Relaxed surfaces of GeSiTe3 (P-31m)

Miller indices refer to the conventional cell with roughly a = 6.9 Å, c = 7.3 Å. A slab's termination, or an adsorbate's site, needn't be the most stable one. Unless it was free, the lattice is the bulk crystal's, which may come from another functional.

A (0001) slab (4 Ge, 4 Si and 12 Te atoms), relaxed in r2SCAN+rVV10:
20
Lattice="6.8803 0 0 -3.4402 5.9586 0 0 0 25.0954" pbc="T T F"
Te 4.482 0 7.137
Te 1.199 2.077 7.137
Te -2.241 3.881 7.137
Si 0 0 7.87
Ge 3.44 1.986 9
Ge 0 3.972 9
Si 0 0 10.178
Te 2.405 0 10.887
Te -1.202 2.083 10.887
Te 2.238 3.876 10.887
Te 4.476 0 14.208
Te 1.202 2.083 14.208
Te -2.238 3.876 14.208
Si 0 0 14.918
Ge 3.44 1.986 16.096
Ge 0 3.972 16.096
Si 0 0 17.225
Te 2.399 0 17.958
Te -1.199 2.077 17.958
Te 2.241 3.881 17.958

A (10-13) slab (10 Ge, 10 Si and 30 Te atoms), relaxed in r2SCAN+rVV10:
50
Lattice="6.8803 0 0 3.4402 19.2244 0 0 0 28.0586" pbc="T T F"
Te 8.458 17.948 7.492
Te 4.78 15.735 7.758
Te 8.163 13.762 8.561
Si 7.145 16.039 8.583
Ge 3.536 17.562 9.222
Te 4.659 11.953 9.309
Te 7.958 10.04 10.04
Te 5.471 18.993 10.349
Ge 3.479 14.245 10.423
Si 6.779 16.826 10.717
Te 4.674 8.079 10.823
Si 3.468 10.272 10.75
Ge 6.909 12.555 11.068
Te 1.221 6.421 11.509
Te 9.17 17.047 11.515
Te 5.712 15.111 12.184
Te 4.475 4.503 12.291
Ge 6.892 8.866 12.516
Te 9.173 13.326 12.796
Si 3.478 11.112 12.897
Si 6.878 4.782 12.957
Te 1.188 2.585 13.075
Ge 3.458 7.033 13.287
Te 5.88 11.412 13.531
Te 4.617 0.935 13.706
Te 2.263 9.476 14.352
Te 4.441 18.224 14.527
Ge 3.422 3.379 14.772
Te 5.692 7.827 14.983
Si 6.883 5.629 15.101
Si 6.843 18.524 15.162
Te 8.028 16.31 15.263
Ge 6.869 1.546 15.542
Te 2.406 5.908 15.768
Te 4.608 14.524 15.874
Te 8.03 12.589 16.544
Te 5.659 3.99 16.55
Ge 3.411 17.081 16.99
Te 2.206 2.333 17.235
Si 3.413 0.139 17.308
Si 3.542 12.81 17.342
Ge 6.842 15.391 17.635
Te 4.849 10.643 17.71
Te 5.803 0.372 18.019
Te 5.662 17.683 18.75
Ge 6.784 12.074 18.837
Si 3.175 13.597 19.475
Te 9.037 15.874 19.498
Te 5.541 13.901 20.301
Te 8.743 11.688 20.566

A (10-12) slab (8 Ge, 8 Si and 24 Te atoms), relaxed in r2SCAN+rVV10:
40
Lattice="6.8803 0 0 0 13.8584 0 0 0 28.7426" pbc="T T F"
Te 4.996 13.636 7.401
Te 1.321 11.483 8.028
Si 3.686 11.927 8.787
Te 4.714 9.68 9.13
Ge 0.081 13.531 9.164
Te 2.014 1.27 10.042
Te 1.202 8.017 10.163
Si 3.322 13.052 10.762
Ge 0.02 10.461 10.896
Te 4.501 6.242 11.197
Te 5.714 13.396 11.512
Ge 3.455 8.904 11.795
Si 0.009 6.599 11.861
Te 1.212 4.45 12.298
Te 2.256 11.605 12.491
Te 4.639 2.927 13.199
Te 5.723 9.94 13.389
Ge 3.43 5.505 13.824
Si 0.023 7.771 13.846
Te 1.011 1.154 14.323
Te 2.429 8.165 14.42
Si 3.417 1.548 14.897
Ge 0.01 3.814 14.919
Te 4.598 13.237 15.354
Te 5.682 6.392 15.544
Te 1.184 11.573 16.251
Te 2.228 4.869 16.445
Ge 6.866 0.415 16.948
Si 3.431 2.72 16.882
Te 4.606 9.782 17.231
Te 5.82 3.077 17.546
Ge 3.42 12.717 17.847
Si 0.118 10.125 17.981
Te 2.239 1.302 18.579
Te 1.426 8.049 18.7
Ge 3.359 9.647 19.579
Te 5.606 13.498 19.613
Si 6.634 11.25 19.956
Te 2.119 11.694 20.714
Te 5.325 9.541 21.341
